Relaxed crystal structures

TiTaSbO6 (C2), relaxed in r2SCAN:
{"group": "C2", "cell": {"a": 16.63, "b": 4.837, "c": 5.498, "beta": 91.69}, "sites": [["Sb", "2a", 0, 0.21, 0], ["Sb", "2b", 0, 0.8071, 0.5], ["Ta", "4c", 0.3265, 0.2365, 0.0832], ["Ti", "4c", 0.3257, 0.7569, 0.5733], ["O", "4c", 0.4319, 0.4233, 0.1636], ["O", "4c", 0.4313, 0.5862, 0.6663], ["O", "4c", 0.3611, 0.0387, 0.8213], ["O", "4c", 0.3628, 0.9564, 0.324], ["O", "4c", 0.2186, 0.0607, 0.0969], ["O", "4c", 0.2192, 0.9402, 0.5978]]}

Au3TiTa3O11 (R-3c), relaxed in r2SCAN:
{"group": "R-3c", "cell": {"a": 6.288, "c": 38.048}, "sites": [["Au", "18d", 0.5, 0, 0], ["Ti", "6b", 0, 0, 0], ["Ta", "18e", 0.3595, 0, 0.25], ["O", "18e", 0.7549, 0, 0.25], ["O", "36f", 0.2307, 0.2575, 0.0327], ["O", "12c", 0, 0, 0.0928]]}

Au3HfTa3O11 (R-3c), relaxed in r2SCAN:
{"group": "R-3c", "cell": {"a": 6.306, "c": 39.331}, "sites": [["Au", "18d", 0.5, 0, 0], ["Hf", "6b", 0, 0, 0], ["Ta", "18e", 0.3571, 0, 0.25], ["O", "18e", 0.7564, 0, 0.25], ["O", "36f", 0.2424, 0.2702, 0.0341], ["O", "12c", 0, 0, 0.0908]]}

Tl2Ta4O11 (C2/c), relaxed in r2SCAN:
{"group": "C2/c", "cell": {"a": 11.157, "b": 6.237, "c": 12.965, "beta": 106.71}, "sites": [["Tl", "8f", 0.4249, 0.2502, 0.5181], ["Ta", "4c", 0.25, 0.25, 0], ["Ta", "4e", 0, 0.6262, 0.25], ["Ta", "8f", 0.6791, 0.423, 0.7501], ["O", "4e", 0, 0.9916, 0.25], ["O", "8f", 0.8838, 0.6308, 0.7515], ["O", "8f", 0.3425, 0.2513, 0.2797], ["O", "8f", 0.4154, 0.1616, 0.096], ["O", "8f", 0.2608, 0.5011, 0.0967], ["O", "8f", 0.1739, 0.0927, 0.0982]]}

Tl2Ta3NbO11 (C2/c), relaxed in r2SCAN:
{"group": "C2/c", "cell": {"a": 11.142, "b": 6.236, "c": 12.984, "beta": 106.66}, "sites": [["Tl", "8f", 0.4246, 0.2502, 0.5178], ["Nb", "4c", 0.25, 0.25, 0], ["Ta", "4e", 0, 0.6258, 0.25], ["Ta", "8f", 0.6793, 0.4233, 0.7501], ["O", "4e", 0, 0.992, 0.25], ["O", "8f", 0.8835, 0.6304, 0.7514], ["O", "8f", 0.3425, 0.2515, 0.2795], ["O", "8f", 0.4156, 0.1613, 0.0961], ["O", "8f", 0.2609, 0.5014, 0.097], ["O", "8f", 0.1736, 0.0929, 0.0982]]}

Tl2TiTa2WO11 (C2/c), relaxed in r2SCAN:
{"group": "C2/c", "cell": {"a": 10.557, "b": 6.446, "c": 12.803, "beta": 106.14}, "sites": [["Tl", "8f", 0.4205, 0.2449, 0.52], ["W", "4c", 0.25, 0.25, 0], ["Ti", "4e", 0, 0.5949, 0.25], ["Ta", "8f", 0.6871, 0.4372, 0.7498], ["O", "4e", 0, 0.0428, 0.25], ["O", "8f", 0.866, 0.6193, 0.7472], ["O", "8f", 0.3502, 0.2511, 0.281], ["O", "8f", 0.4117, 0.1543, 0.0945], ["O", "8f", 0.2599, 0.4852, 0.0939], ["O", "8f", 0.1633, 0.1009, 0.0915]]}

Tl2ZrTa2WO11 (C2/c), relaxed in r2SCAN:
{"group": "C2/c", "cell": {"a": 11.174, "b": 6.286, "c": 12.927, "beta": 106.02}, "sites": [["Tl", "8f", 0.4251, 0.2504, 0.52], ["W", "4c", 0.25, 0.25, 0], ["Zr", "4e", 0, 0.6232, 0.25], ["Ta", "8f", 0.6833, 0.4288, 0.7506], ["O", "4e", 0, 0.999, 0.25], ["O", "8f", 0.8755, 0.6369, 0.7515], ["O", "8f", 0.3408, 0.2512, 0.2845], ["O", "8f", 0.4077, 0.1588, 0.085], ["O", "8f", 0.2636, 0.4927, 0.0945], ["O", "8f", 0.1753, 0.0971, 0.0954]]}

Tl2ZrTa2WO11 (P-1), relaxed in r2SCAN:
{"group": "P-1", "cell": {"a": 6.314, "b": 6.551, "c": 12.909, "alpha": 104.01, "beta": 103.93, "gamma": 58.57}, "sites": [["Tl", "2i", 0.1797, 0.6695, 0.5193], ["Tl", "2i", 0.3195, 0.83, 0.9815], ["W", "1c", 0, 0.5, 0], ["W", "1f", 0.5, 0, 0.5], ["Zr", "2i", 0.3807, 0.6228, 0.2497], ["Ta", "2i", 0.2494, 0.1005, 0.7504], ["Ta", "2i", 0.8773, 0.7436, 0.7493], ["O", "2i", -0.0005, 0.9952, 0.2481], ["O", "2i", 0.2337, 0.5372, 0.75], ["O", "2i", 0.5046, 0.7567, 0.7471], ["O", "2i", 0.0855, 0.5935, 0.284], ["O", "2i", 0.4117, 0.9088, 0.2167], ["O", "2i", 0.2574, 0.5614, 0.0841], ["O", "2i", 0.4309, 0.7589, 0.4135], ["O", "2i", 0.7716, 0.7542, 0.0955], ["O", "2i", 0.2397, 0.229, 0.4066], ["O", "2i", 0.0799, 0.2766, 0.0949], ["O", "2i", 0.7308, 0.9269, 0.4047]]}

Tl2Ta3NbO11 (C2/c), relaxed in r2SCAN:
{"group": "C2/c", "cell": {"a": 10.836, "b": 6.416, "c": 12.933, "beta": 106.17}, "sites": [["Tl", "8f", 0.4211, 0.2497, 0.5184], ["Ta", "4c", 0.25, 0.25, 0], ["Nb", "4e", 0, 0.6022, 0.25], ["Ta", "8f", 0.6829, 0.4373, 0.7499], ["O", "4e", 0, 0.0199, 0.25], ["O", "8f", 0.8741, 0.6268, 0.7488], ["O", "8f", 0.3435, 0.2489, 0.2801], ["O", "8f", 0.4175, 0.1613, 0.0979], ["O", "8f", 0.2584, 0.4914, 0.097], ["O", "8f", 0.1688, 0.0928, 0.0961]]}

Tl2Ta3NbO11 (C2221), relaxed in r2SCAN:
{"group": "C222_1", "cell": {"a": 6.198, "b": 11.261, "c": 12.519}, "sites": [["Tl", "4b", 0, 0.3363, 0.25], ["Tl", "4b", 0, -0.0038, 0.25], ["Nb", "4b", 0, 0.6661, 0.25], ["Ta", "4a", 0.3789, 0, 0], ["Ta", "8c", 0.8326, 0.1763, 0.0003], ["O", "4a", 0.7348, 0, 0], ["O", "8c", 0.6182, 0.3866, 0.0033], ["O", "8c", 0.5019, 0.1687, 0.9708], ["O", "8c", 0.3949, 0.0387, 0.1525], ["O", "8c", 0.7562, 0.1765, 0.1529], ["O", "8c", 0.3587, 0.2801, 0.1514]]}
